Relaxed structures: amorphous W50Nb32Ni18

A learned potential made each cell by melting and quenching, and DFT then relaxed it at 0 K.

A cell of the glass, with its volume free (32 Nb, 18 Ni and 50 W atoms), relaxed in r2SCAN:
100
Lattice="11.7017 0 0 0 11.7017 0 0 0 11.7017" pbc="T T T"
Ni 11.564 4.605 0.05
Nb 7.881 9.656 0.239
Nb 5.711 11.577 0.343
Ni 1.488 2.525 0.421
W 1.909 9.459 0.426
W 2.827 0.176 0.595
W 4.07 2.384 0.622
W 9.277 3.843 0.723
Nb 9.09 6.905 0.653
Nb 6.834 2.51 0.83
Ni 0.157 0.335 0.897
Nb 9.199 0.873 0.867
Nb 10.804 9.724 0.984
W 5.092 4.776 1.158
W 6.229 7.351 1.407
W 3.208 6.966 1.484
Nb 11.301 2.746 2.029
Ni 3.891 9.882 2.124
W 0.676 5.513 2.209
Ni 10.642 7.354 2.309
Ni 6.304 9.802 2.37
Ni 8.756 10.454 2.376
W 2.878 4.031 2.5
W 1.173 8.092 2.679
Nb 7.543 5.213 2.774
Nb 4.347 0.578 2.943
W 7.131 0.623 2.964
Nb 1.78 1.488 3.004
Ni 10.05 5.001 3.002
W 8.334 8.081 2.995
W 1.38 10.633 2.968
W 8.755 2.737 3.239
W 5.666 2.962 3.206
Nb 10.441 0.351 3.461
W 4.897 5.672 3.656
W 3.779 8.14 3.774
W 10.68 9.394 3.975
Ni 6.172 7.99 4.243
W 0.485 4.031 4.391
W 2.221 5.994 4.502
Nb 7.841 10.35 4.649
Nb 10.788 6.782 4.718
W 5.346 10.283 4.77
Nb 3.59 3.268 4.941
W 3.031 11.01 5.233
W 1.507 8.613 5.279
W 7.566 6.399 5.411
W 8.179 1.519 5.464
Ni 1.448 1.806 5.514
W 6.45 3.964 5.535
W 0.537 11.185 5.627
Nb 9.186 4.442 5.657
Ni 8.996 8.484 5.7
Nb 5.475 1.209 5.794
Nb 10.748 2.127 5.942
Ni 3.889 8.598 6.248
W 9.76 11.066 6.246
Nb 4.588 6.036 6.309
W 11.164 8.748 6.945
Nb 1.979 4.019 6.95
W 11.485 5.612 6.963
Nb 6.636 8.448 6.996
W 2.126 6.913 7.35
W 4.735 10.637 7.413
Nb 2.729 0.932 7.531
W 4.593 3.251 7.495
Nb 7.359 11.589 7.497
W 9.194 6.859 7.624
W 7.219 2.683 7.816
Nb 2.034 9.741 7.873
Ni 8.792 9.436 8.019
Ni 0.389 2.153 8.236
W 9.889 3.719 8.162
W 11.417 11.365 8.183
Ni 9.459 1.22 8.262
Nb 6.881 5.376 8.26
W 4.561 8.042 8.668
W 3.575 5.263 8.855
Ni 0.09 7.312 8.941
W 5.348 1.148 9.128
Nb 0.794 4.894 9.332
Nb 6.462 10.115 9.552
Nb 2.752 2.47 9.726
W 3.613 10.795 9.888
Nb 9.748 5.564 9.982
W 7.284 7.584 10.045
Nb 9.874 8.634 10.025
Ni 0.477 9.509 10.038
W 2.492 7.672 10.126
W 1.21 0.247 10.233
W 8.237 2.931 10.154
W 5.388 3.673 10.205
Ni 7.635 0.529 10.416
W 10.013 11.396 10.376
Nb 11.035 2.325 10.525
W 4.945 6.433 10.768
W 7.282 5.221 11.398
Nb 2.566 4.838 11.5
Nb 0.377 7.147 11.625
W 4.798 9.051 11.618

A cell of the glass, with its volume free (32 Nb, 18 Ni and 50 W atoms), relaxed in r2SCAN:
100
Lattice="11.6943 0 0 0 11.6943 0 0 0 11.6943" pbc="T T T"
Nb 6.55 4.809 0.005
Nb 10.785 5.164 0.044
W 6.845 2.196 0.153
W 9.124 0.896 0.3
W 1.741 4.057 0.527
Ni 1.011 6.692 0.631
W 0.369 0.064 0.701
Ni 2.713 10.489 0.781
W 5.441 9.601 0.908
W 11.332 2.568 0.989
Nb 10.148 7.769 1.328
W 8.744 4.007 1.568
Nb 7.482 7.302 1.661
Nb 8.1 10.172 1.728
Nb 2.688 1.498 1.812
W 6.153 0.579 2.013
W 4.473 3.8 2.01
W 4.996 6.816 1.98
W 2.643 5.944 2.433
W 10.815 10.099 2.361
Ni 3.544 8.829 2.48
W 11.631 5.472 2.696
Nb 9.081 1.029 2.829
Ni 6.639 5.136 2.751
Nb 1.157 8.197 2.836
Ni 1.639 10.796 2.78
W 4.126 11.266 3.138
W 6.923 2.729 3.199
W 0.078 0.887 3.44
Nb 1.766 3.346 3.418
W 10.395 3.293 3.465
W 9.054 5.818 3.629
W 5.912 9.385 3.582
W 8.626 8.61 3.958
W 4.63 2.084 4.295
Nb 4.352 4.893 4.497
W 6.469 7.013 4.457
W 10.874 7.471 4.604
Ni 2.837 9.8 4.577
W 3.809 7.482 4.695
Ni 0.43 10.131 4.716
W 9.662 10.785 4.692
Nb 6.879 11.667 4.831
W 1.353 5.629 4.941
W 2.217 0.693 4.961
Ni 9.468 1.76 5.298
Nb 7.252 4.535 5.268
Ni 0.193 2.67 5.57
Nb 10.085 4.595 5.954
Nb 1.539 8.244 5.95
W 2.629 3.219 6.059
W 7.498 9.423 6.188
Nb 4.751 10 6.235
Nb 11.365 0.336 6.267
Nb 7.403 2.019 6.608
Nb 8.655 6.974 6.692
W 10.577 9.221 6.752
Nb 4.278 1.082 6.945
Nb 5.737 6.557 6.932
Nb 5.132 3.678 6.991
Ni 8.921 11.592 6.958
W 2.008 10.713 7.097
Nb 2.955 5.835 7.215
W 11.574 6.69 7.302
Ni 3.632 8.315 7.395
W 0.65 4.176 7.597
W 10.243 2.449 7.941
W 6.413 11.431 7.934
Nb 1.286 1.485 8.137
W 7.739 4.226 8.075
W 6.129 8.641 8.721
W 8.549 9.704 8.689
Nb 1.346 8.621 8.812
W 10.982 10.915 8.799
W 10.136 5.111 8.902
Nb 2.915 3.527 9.06
Ni 3.764 1.02 9.345
W 6.032 2.514 9.349
W 5.206 5.229 9.306
W 7.651 6.614 9.253
Nb 8.508 0.942 9.358
Ni 3.598 7.228 9.409
Nb 4.083 9.989 9.458
Nb 10.234 7.818 9.675
Nb 1.14 5.994 9.834
Ni 0.212 3.459 10.081
W 1.761 11.091 10.099
Ni 11.097 1.189 10.287
W 9.255 3.216 10.537
Nb 6.819 10.955 10.755
Ni 1.834 1.789 10.928
W 5.558 7.47 11.053
Ni 7.904 8.543 11.123
W 9.796 10.288 11.083
W 4.175 3.039 11.273
Ni 8.671 6.127 11.355
W 3.605 5.605 11.515
W 0.383 9.105 11.495
Nb 4.386 0.375 11.675
Nb 2.95 8.268 11.667

A cell of the glass, with its volume free (32 Nb, 18 Ni and 50 W atoms), relaxed in r2SCAN:
100
Lattice="11.7014 0 0 0 11.7014 0 0 0 11.7014" pbc="T T T"
Nb 0.745 2.903 0.099
W 8.292 9.175 0.091
Nb 10.665 10.763 0.165
Ni 5.259 3.432 0.372
W 2.818 4.53 0.687
W 3.614 8.937 0.811
W 9.604 1.676 0.947
Ni 10.913 8.28 1.107
Nb 8.905 6.568 1.166
Nb 3.519 1.537 1.338
Ni 7.924 3.659 1.282
W 6.451 1.56 1.395
Ni 0.69 0.882 1.542
Nb 6.165 5.484 1.705
Ni 4.062 6.629 1.7
W 1.323 10.072 1.721
W 0.014 4.806 1.841
Nb 1.475 7.163 1.769
W 6.19 8.368 1.872
Nb 7.569 11.044 2.023
W 4.596 10.901 2.362
W 9.005 8.932 2.708
W 10.461 11.249 2.705
W 1.887 2.963 3.029
W 4.401 3.43 3.015
Ni 2.596 5.377 3.144
W 11.187 2.291 3.237
Nb 9.348 4.472 3.257
W 8.633 1.612 3.351
Nb 3.339 8.574 3.479
W 6.881 3.605 3.617
Nb 10.721 6.881 3.556
W 7.752 6.705 3.842
Nb 1.533 11.585 3.897
W 0.241 9.151 3.961
W 5.94 0.802 4.062
W 6.329 9.194 4.211
Nb 4.98 6.006 4.362
Ni 8.173 11.034 4.55
Nb 0.315 4.705 4.678
Ni 3.425 1.633 4.832
W 4.121 10.771 5.035
Nb 10.581 0.258 5.149
Ni 2.949 4.136 5.224
W 2.248 6.661 5.294
W 9.26 8.802 5.264
Ni 9.829 2.992 5.424
W 5.222 3.167 5.613
W 0.979 2.387 5.687
Nb 7.844 1.556 6.041
W 2.018 9.265 6.011
Nb 7.356 4.613 6.095
Nb 9.578 5.755 6.13
W 4.429 8.106 6.066
W 11.638 7.373 6.347
Nb 6.96 7.344 6.426
Nb 1.981 0.224 6.667
Nb 6.583 10.145 6.656
W 11.354 10.009 6.874
Ni 8.974 10.86 6.939
Nb 5.128 0.739 7.015
Ni 11.21 3.698 7.171
W 1.488 5.021 7.285
Nb 4.478 5.46 7.353
W 3.364 2.844 7.524
W 10.735 1.09 7.564
Ni 3.868 10.027 7.551
W 9.331 8.185 7.764
W 6.297 3.12 8.124
W 9.091 3.387 8.271
Nb 2.193 7.561 8.385
W 7.836 0.761 8.563
W 10.739 5.924 8.631
Nb 5.302 7.862 8.63
W 1.302 2.137 8.873
Nb 7.628 5.723 8.853
Ni 11.606 8.39 8.924
Ni 5.65 10.863 9.037
W 3.317 0.329 9.055
Nb 0.821 10.867 9.138
W 7.507 9.289 9.27
W 9.849 10.455 9.336
Ni 11.512 3.857 9.537
W 2.348 4.693 9.694
W 5.024 4.677 9.946
W 3.628 9.454 9.982
Nb 5.396 1.51 10.139
Nb 10.334 1.476 10.113
W 9.593 7.514 10.341
Ni 3.203 2.537 10.632
W 7.637 2.849 10.59
W 3.195 6.821 10.876
Nb 0.321 6.143 11.048
W 7.912 0.116 11.054
W 1.081 8.822 11.089
Nb 9.751 4.369 11.173
Nb 6.045 7.486 11.154
Ni 7.249 5.209 11.261
Nb 2.228 11.555 11.363
W 5.594 10.575 11.638

A cell of the glass, with its volume free (32 Nb, 18 Ni and 50 W atoms), relaxed in r2SCAN:
100
Lattice="11.6897 0 0 0 11.6897 0 0 0 11.6897" pbc="T T T"
W 5.14 7.691 0.027
W 7.699 2.573 0.099
W 10.05 1.481 0.378
W 10.242 9.987 0.413
Nb 10.018 6.889 0.638
Nb 11.47 4.162 0.776
W 1.037 1.708 1.043
W 5.75 1.128 1.13
W 1.323 6.324 1.109
W 8.017 11.435 1.131
W 4.003 5.458 1.188
W 1.07 10.794 1.186
W 2.973 8.6 1.444
Nb 7.283 6.774 1.832
Nb 6.059 9.611 2.021
W 3.526 11.245 1.957
Nb 8.965 4.477 2.062
Nb 3.7 2.387 2.229
W 6.213 3.827 2.18
W 8.804 8.977 2.366
Nb 11.558 8.423 2.541
W 1.785 4.026 2.806
Nb 10.507 11.358 2.805
Nb 10.887 2.616 2.985
W 4.99 7.124 2.953
Nb 8.165 1.963 3.071
W 11.525 5.582 3.444
W 5.84 0.202 3.511
Nb 2.403 6.976 3.544
W 1.324 1.035 3.599
W 1.714 9.873 3.81
Ni 8.135 10.909 3.777
W 9.242 6.786 3.936
Nb 4.218 4.639 3.965
W 4.322 9.415 4.218
W 6.994 4.968 4.384
W 6.921 8.147 4.459
W 5.555 2.429 4.775
W 3.537 0.205 4.855
Ni 2.906 2.696 4.961
Ni 0.548 3.333 5.025
Nb 10.2 1.231 5.221
Nb 9.698 4.378 5.182
Ni 11.353 10.643 5.179
Ni 7.575 1.013 5.328
W 0.18 7.774 5.298
Nb 9.336 9.2 5.255
Ni 5.003 6.413 5.505
W 2.243 5.277 5.747
W 6.544 10.568 5.835
Ni 1.085 0.948 6.044
Nb 2.944 8.013 6.011
W 7.769 3.165 6.381
W 1.662 10.188 6.528
Nb 4.842 4.051 6.818
Nb 7.451 6.067 6.805
Ni 3.939 1.55 6.93
W 5.686 8.409 6.93
W 8.853 11.307 7.015
Ni 10.948 2.555 7.103
W 0.129 4.911 7.097
W 4.229 10.693 7.063
Ni 10.888 9.379 7.246
W 1.842 2.842 7.298
W 10.118 6.902 7.257
Nb 6.247 1.407 7.672
Nb 11.212 0.105 7.949
Nb 4.222 6.467 8.047
Nb 1.049 7.462 8.019
Nb 8.141 8.809 8.034
W 9.527 4.321 8.145
Ni 3.065 8.923 8.447
Ni 6.619 10.854 8.585
Nb 2.194 0.355 8.677
W 2.259 4.881 8.862
Nb 9.044 1.866 8.982
Ni 0.96 9.788 8.979
Nb 6.798 3.958 9.155
Ni 4.524 0.159 9.279
W 3.844 2.729 9.297
Ni 6.318 6.823 9.379
Nb 5.257 9.033 9.451
Nb 8.686 6.522 9.622
W 10.323 8.797 9.641
Nb 0.45 2.692 9.806
Nb 11.609 5.85 10.055
Nb 8.569 11.209 10.091
Ni 6.454 1.272 10.175
Ni 4.56 5.197 10.239
W 2.803 7.005 10.528
W 0.08 11.491 10.542
W 9.468 4.123 10.775
W 2.904 9.995 10.835
W 3.103 1.095 11.306
W 0.648 8.478 11.276
W 7.789 8.746 11.296
W 5.523 10.749 11.299
W 2.401 4.009 11.447
Ni 5.003 3.179 11.522
Nb 6.841 5.274 11.472

A cell of the glass, with its volume free (32 Nb, 18 Ni and 50 W atoms), relaxed in r2SCAN:
100
Lattice="11.6882 0 0 0 11.6882 0 0 0 11.6882" pbc="T T T"
W 10.631 4.078 0.199
Nb 3.353 10.165 0.331
Nb 1.333 7.855 0.457
W 2.459 0.966 0.616
W 6.268 5.832 0.612
W 4.794 8.001 0.573
W 7.034 1.122 0.819
W 9.867 1.363 0.755
W 6.209 10.297 0.876
Nb 3.384 5.722 1.242
W 7.964 3.424 1.277
Nb 4.803 2.874 1.448
Nb 0.472 10.202 1.4
Nb 1.833 3.593 1.536
W 8.892 10.413 1.633
W 0.197 5.838 1.856
Ni 4.616 0.337 2.01
Nb 8.917 5.832 1.971
W 10.256 8.162 2.141
Nb 0.397 1.261 2.347
Ni 2.834 8.407 2.315
Nb 7.13 8.133 2.491
W 10.524 3.486 2.674
Ni 4.799 9.598 2.925
W 6.371 4.982 3.004
W 9.008 1.078 3.098
Ni 2.786 1.743 3.077
Ni 6.475 2.138 3.318
W 4.737 6.937 3.364
Nb 2.526 10.809 3.442
W 6.672 11.177 3.37
W 2.064 6.232 3.513
Ni 0.706 8.354 3.48
W 3.999 4.01 3.813
W 11.102 10.842 3.765
W 8.598 9.777 4.227
W 1.323 3.625 4.254
Nb 8.304 3.729 4.329
Nb 10.889 5.587 4.452
W 8.236 6.733 4.625
Nb 4.541 1.272 4.686
W 3.24 8.517 5.021
Nb 10.536 2.421 5.122
W 6.102 8.519 5.061
Ni 8.005 1.182 5.211
Ni 4.808 10.58 5.21
Nb 10.464 8.207 5.294
Nb 1.224 1.086 5.459
Nb 5.813 5.205 5.677
Ni 1.159 7.155 5.737
W 0.897 9.747 5.685
W 2.982 5.414 5.759
Nb 10.182 11.295 6.14
Nb 6.297 2.596 6.482
Nb 7.143 11.111 6.548
W 0.401 4.094 6.646
W 9.19 5.048 6.567
Ni 8.385 8.875 6.553
Nb 2.866 11.09 6.643
Nb 3.185 2.886 6.751
W 7.117 6.878 7.144
Ni 4.367 7.014 7.174
Ni 11.228 6.55 7.257
W 9.081 2.238 7.38
Nb 5.092 9.202 7.559
Nb 4.864 0.379 7.743
W 2.144 8.532 7.73
Ni 10.534 8.977 7.784
W 11.593 1.763 8.131
W 4.67 4.845 8.244
W 2.063 5.841 8.166
W 0.554 10.824 8.223
W 7.424 4.282 8.434
W 9.518 11.424 8.578
Ni 1.75 3.557 8.834
Ni 4.846 2.53 8.857
W 9.199 6.928 8.859
W 7.891 9.173 8.948
Nb 7.023 1.13 9.073
Nb 10.804 4.595 9.06
W 2.402 1.098 9.228
Ni 3.339 10.433 9.194
W 0.349 7.522 9.381
Nb 6.187 6.847 9.654
W 3.387 7.843 9.9
Nb 5.648 9.852 10.084
Nb 9.177 2.364 10.17
Ni 1.415 9.673 10.332
Ni 4.196 5.615 10.618
Nb 10.441 9.318 10.648
Nb 11.491 0.105 10.717
W 0.651 2.5 10.78
W 3.334 3.321 10.759
W 6.192 3.603 10.756
W 8.381 5.207 10.81
Nb 4.741 0.832 10.898
W 1.372 5.353 10.886
W 8.4 11.162 10.905
W 10.491 6.714 11.351
W 7.979 8.155 11.541

A cell of the glass, with its volume free (32 Nb, 18 Ni and 50 W atoms), relaxed in r2SCAN:
100
Lattice="11.6996 0 0 0 11.6996 0 0 0 11.6996" pbc="T T T"
W 2.079 7.539 0.04
Ni 2.408 9.896 0.365
W 1.194 4.715 0.567
Nb 3.66 5.521 0.587
Nb 8.288 3.154 0.676
W 6.894 10.876 0.662
W 9.707 0.258 0.94
Ni 5.859 6.317 0.854
Nb 11.506 9.439 1.117
W 0.358 2.254 1.292
W 10.348 4.73 1.371
W 6.962 8.404 1.473
W 2.224 0.364 1.827
W 4.821 1.025 1.855
W 5.543 3.621 1.884
W 9.556 7.521 1.967
Nb 4.341 10.13 1.996
W 7.41 1.254 2.323
Nb 7.701 5.65 2.341
Nb 2.819 3.014 2.542
Nb 0.607 6.66 2.492
W 3.668 7.692 2.522
W 11.503 11.411 2.857
W 1.792 9.515 3.006
Nb 9.035 10.397 3.073
Ni 0.417 4.026 3.236
Nb 9.927 2.221 3.255
Ni 5.498 6.076 3.315
Ni 5.686 8.558 3.639
Nb 2.793 5.473 3.668
Nb 6.235 11.041 3.693
W 7.433 3.407 3.836
Ni 0.82 1.647 3.895
Nb 9.915 5.367 4.017
Ni 5.442 1.866 4.124
Nb 10.988 8.348 4.222
Nb 7.964 7.909 4.274
Nb 3.208 0.465 4.355
Nb 4.76 4.164 4.937
W 1.99 7.637 5.037
Ni 10.569 0.513 5.125
W 3.809 9.635 5.052
W 2.101 3.342 5.215
Nb 7.905 0.839 5.275
W 7.201 5.503 5.497
Nb 0.854 10.364 5.492
W 11.202 3.097 5.584
W 0.432 5.626 5.582
Nb 4.84 7.131 5.581
W 6.555 9.749 5.824
Ni 5.281 0.353 5.961
W 9.469 9.896 5.99
W 8.79 3.456 6.239
W 9.463 6.726 6.27
W 1.147 1.196 6.553
W 6.337 2.822 6.628
W 2.802 5.494 6.854
W 3.754 2.519 7.129
W 3.156 11.244 7.117
W 11.516 8.022 7.214
Nb 7.336 7.826 7.409
W 2.348 8.5 7.456
Nb 9.911 0.575 7.582
Nb 5.388 5.178 7.727
Ni 10.723 5.203 7.696
Ni 7.642 10.83 7.725
Nb 0.977 3.528 7.918
Ni 7.768 1.546 8.044
Nb 4.976 8.91 8.129
Nb 0.512 10.756 8.214
Ni 9.953 2.982 8.338
W 8.151 5.279 8.256
Nb 5.431 0.017 8.485
W 9.559 9.621 8.636
Ni 0.07 1.427 9.021
W 2.651 1.306 9.153
W 9.801 7.155 9.242
Nb 0.973 6.049 9.282
W 5.279 2.468 9.362
W 3.404 6.97 9.435
W 3.313 4.263 9.49
W 2.9 10.006 9.585
W 7.863 3.334 9.774
W 5.829 6.59 10.031
W 0.295 8.85 10.026
Nb 7.049 9.236 10.063
W 10.375 4.592 10.239
Nb 7.962 0.408 10.301
Ni 10.563 11.213 10.272
Ni 1.149 3.057 10.481
W 10.392 2.055 10.957
Nb 1.137 0.197 11.077
Ni 5.849 4.272 11.1
Nb 4.441 11.608 11.057
Nb 8.285 6.238 11.289
W 4.743 8.535 11.416
W 9.227 9.296 11.502
Ni 6.195 1.863 11.619
W 3.536 2.642 11.624
W 11.118 6.89 11.593
